Relaxed point defects in Ba2TiO4 (I4/mmm)

Each is one defect in a periodic cell, named by the atoms that it adds and removes. Nearby atoms may have rearranged, and its site needn't be the most stable one. Unless it was free, the lattice is the bulk crystal's, which may come from another functional.

One interstitial Cl atom (Ba18ClO36Ti9, charge -1), loosely relaxed in r2SCAN:
64
Lattice="-6.0099 -6.0099 -6.6724 -6.0099 6.0099 -6.6724 6.0099 -6.0099 -6.6724" pbc="T T T"
O -5.995 -5.975 -18.065
O -3.98 -7.997 -15.351
O -3.96 -4.006 -15.353
Ba -5.984 -5.952 -15.296
Ba -2.004 -5.962 -15.307
Ba -5.984 -2.063 -15.296
Ba -2.002 -2.049 -15.306
O -6.042 -4.007 -13.454
O -2.003 -8.058 -13.413
O -3.992 -6.031 -13.352
O -0.014 -6.032 -13.352
O -3.992 -1.984 -13.351
O -0.014 -1.985 -13.351
O -0.034 -10.019 -13.342
Ti -4.002 -4.011 -13.28
Ti -0.011 -4.004 -13.281
O -8.014 -2.032 -13.289
O -2.003 -4.007 -13.233
Ba -2.004 -6.306 -11.458
O -4.335 -4.009 -11.469
O 0.327 -4.007 -11.469
Ba -2.004 -1.707 -11.457
O 0.015 -8.054 -11.393
Ba -9.981 -1.963 -11.435
Ba -6.048 -1.966 -11.436
O -8.012 0.032 -11.381
O -4.022 0.035 -11.397
Cl -2.01 -4.004 -10.061
O 2.028 -6.027 -8.679
O -6.035 -1.992 -8.675
O -6.05 2.001 -8.677
O -2.006 2.005 -8.728
O -2 -6.314 -8.592
Ba -4.248 -4.008 -8.59
Ba 0.259 -4.006 -8.581
Ba 4.001 -4.009 -8.633
O -2 -1.699 -8.59
Ba -4.029 0.051 -8.627
Ba -4.033 3.957 -8.627
Ti -2.003 -6.009 -6.77
O -2.002 -4.008 -6.822
Ti -2.002 -2.007 -6.769
O -3.97 2.003 -6.783
Ti -6.002 -6.012 -6.706
O -4.024 -5.995 -6.704
O 0.019 -5.996 -6.706
Ti 1.995 -6.016 -6.711
O 4.008 -5.968 -6.74
O 2.04 -4.007 -6.668
Ti -6.001 -1.999 -6.707
O -4.024 -2.022 -6.704
O 0.019 -2.02 -6.705
Ti 1.995 -2.005 -6.711
Ti -2.004 2.002 -6.674
O -2.004 0.027 -6.616
Ba -3.967 -4.01 -4.755
Ba -0.038 -4.008 -4.759
Ba 4.007 -4.011 -4.762
Ba -3.97 -0.04 -4.764
Ba -0.039 -0.043 -4.763
O -2.005 -2.04 -4.707
O 1.989 -2.041 -4.724
O -2.004 2.003 -4.686
O -0.023 -0.013 -2.003

One interstitial Cl atom (Ba18ClO36Ti9, charge +1), relaxed in r2SCAN:
64
Lattice="-6.0099 -6.0099 -6.6724 -6.0099 6.0099 -6.6724 6.0099 -6.0099 -6.6724" pbc="T T T"
O -6.015 -5.987 -18.028
O -4.009 -4.059 -15.288
Ba -2.203 -5.979 -15.223
Ba -2.014 -2.064 -15.246
Ba -6.013 -2.039 -15.238
O -5.989 -4.106 -13.358
O -4.036 -6.079 -13.263
O -0.012 -6.09 -13.272
Ti -4.042 -4.052 -13.304
O -1.992 -4.071 -13.295
Ti -0.039 -4.094 -13.317
O -8.035 -2.079 -13.341
O -3.987 -2.078 -13.337
O -0.001 -2.026 -13.279
O -1.998 -0.056 -13.34
Ti 0.004 -0.109 -13.334
O -10.041 -0.048 -13.34
Ti -8.018 -0.023 -13.29
O -6.018 -0.046 -13.314
Ti -3.992 -0.039 -13.286
O -2.007 -8.041 -13.248
Ti 0.033 -8.039 -12.989
Ba -6.017 -2.101 -11.65
Ba -2.008 -2.062 -11.361
O -8.115 -0.061 -11.387
O -3.918 -0.057 -11.385
Ba -2.046 -6.013 -11.337
O 0.009 -4.053 -11.324
O -4.009 -4.049 -11.337
O -0.01 -8.069 -11.188
O -6.009 -0.67 -9.582
Cl -6.034 -2.107 -8.806
O -2.008 -6.065 -8.626
O 1.994 -6.068 -8.627
Ba -3.875 -4.152 -8.556
Ba 3.868 -4.176 -8.566
Ba 0.006 -4.049 -8.556
O -2.028 -2.066 -8.574
O 1.999 -2.062 -8.579
Ba -0.003 -0.067 -8.565
O -1.982 1.948 -8.614
Ba -4.006 3.95 -8.573
Ba -3.813 0.024 -8.539
O -5.997 2.027 -8.549
O -6.027 -3.925 -6.725
O -2 -4.079 -6.618
O 1.996 -4.077 -6.619
O -0.021 -2.081 -6.602
Ti 2.034 -2.053 -6.584
O -4.067 -2.028 -6.567
Ti -1.939 -2.041 -6.582
O -1.969 -0.073 -6.588
O -3.979 1.934 -6.622
Ti -2.036 1.974 -6.631
Ba -3.983 -4.095 -4.692
Ba 3.995 -4.1 -4.693
Ba -3.963 -0.001 -4.666
Ba 0.003 -0.042 -4.672
O -1.981 1.962 -4.666
Ba -4.016 3.95 -4.693
Ba 0.007 -4.137 -4.633
O -2.012 -2.084 -4.635
O 1.981 -2.084 -4.637
O -0.006 -0.026 -1.939

One interstitial Cl atom (Ba18ClO36Ti9, atomic moments summing to 0.8 μB), loosely relaxed in r2SCAN:
64
Lattice="-6.0099 -6.0099 -6.6724 -6.0099 6.0099 -6.6724 6.0099 -6.0099 -6.6724" pbc="T T T"
O -4.005 -4.074 -15.285
Ba -2.112 -6.021 -15.229
Ba -6.014 -2.051 -15.226
Ba -2.007 -2.064 -15.234
O -6.003 -4.105 -13.352
O -10.046 -0.056 -13.366
O -1.983 -0.061 -13.365
O -1.99 -8.061 -13.253
O -4.034 -6.075 -13.261
O -0.008 -6.086 -13.277
Ti -4.023 -4.085 -13.304
O -2.007 -4.071 -13.285
Ti -0.018 -4.087 -13.308
O -8.032 -2.072 -13.343
O -3.991 -2.069 -13.34
Ti -8.032 -0.061 -13.286
Ti -3.988 -0.07 -13.285
Ti -0.001 -0.093 -13.299
O -6.013 -0.037 -13.298
O -0.01 -10.018 -13.214
O 0 -2.023 -13.238
Ti 0.021 -8.085 -13.008
Ba -6.015 -2.066 -11.604
Ba -2.001 -2.076 -11.357
O -8.216 -0.056 -11.426
O -3.811 -0.049 -11.425
Ba -2.036 -6.024 -11.347
O -4.011 -4.058 -11.337
O 0.001 -4.057 -11.296
O -0.003 -0.028 -11.306
O -0.011 -8.037 -11.191
O -6.011 -0.175 -9.886
Cl -6.023 -2.22 -8.819
O -2 -6.066 -8.642
O 1.989 -6.069 -8.643
Ba -3.891 -4.165 -8.552
Ba 3.883 -4.185 -8.559
Ba 0.006 -4.071 -8.553
O -2.024 -2.068 -8.573
O 1.998 -2.063 -8.576
Ba -0.001 -0.079 -8.559
Ba -3.903 -0.018 -8.552
O -1.999 1.931 -8.611
Ba -4.009 3.947 -8.562
O -6.008 2.134 -8.508
O -2 -4.066 -6.62
O 1.997 -4.062 -6.621
Ti -1.954 -2.071 -6.592
O -0.016 -2.069 -6.606
Ti 2.024 -2.077 -6.595
O -4.067 -2.049 -6.573
O -1.976 -0.068 -6.588
O -3.992 1.933 -6.613
Ti -2.02 1.931 -6.632
Ba -3.984 -4.105 -4.675
Ba 3.989 -4.108 -4.672
Ba -3.973 -0.014 -4.673
Ba 0.001 -0.04 -4.667
O -1.995 1.951 -4.665
Ba -4.016 3.932 -4.685
Ba 0.006 -4.112 -4.647
O -2.019 -2.076 -4.635
O 1.993 -2.073 -4.637
O -0.003 -0.023 -1.937
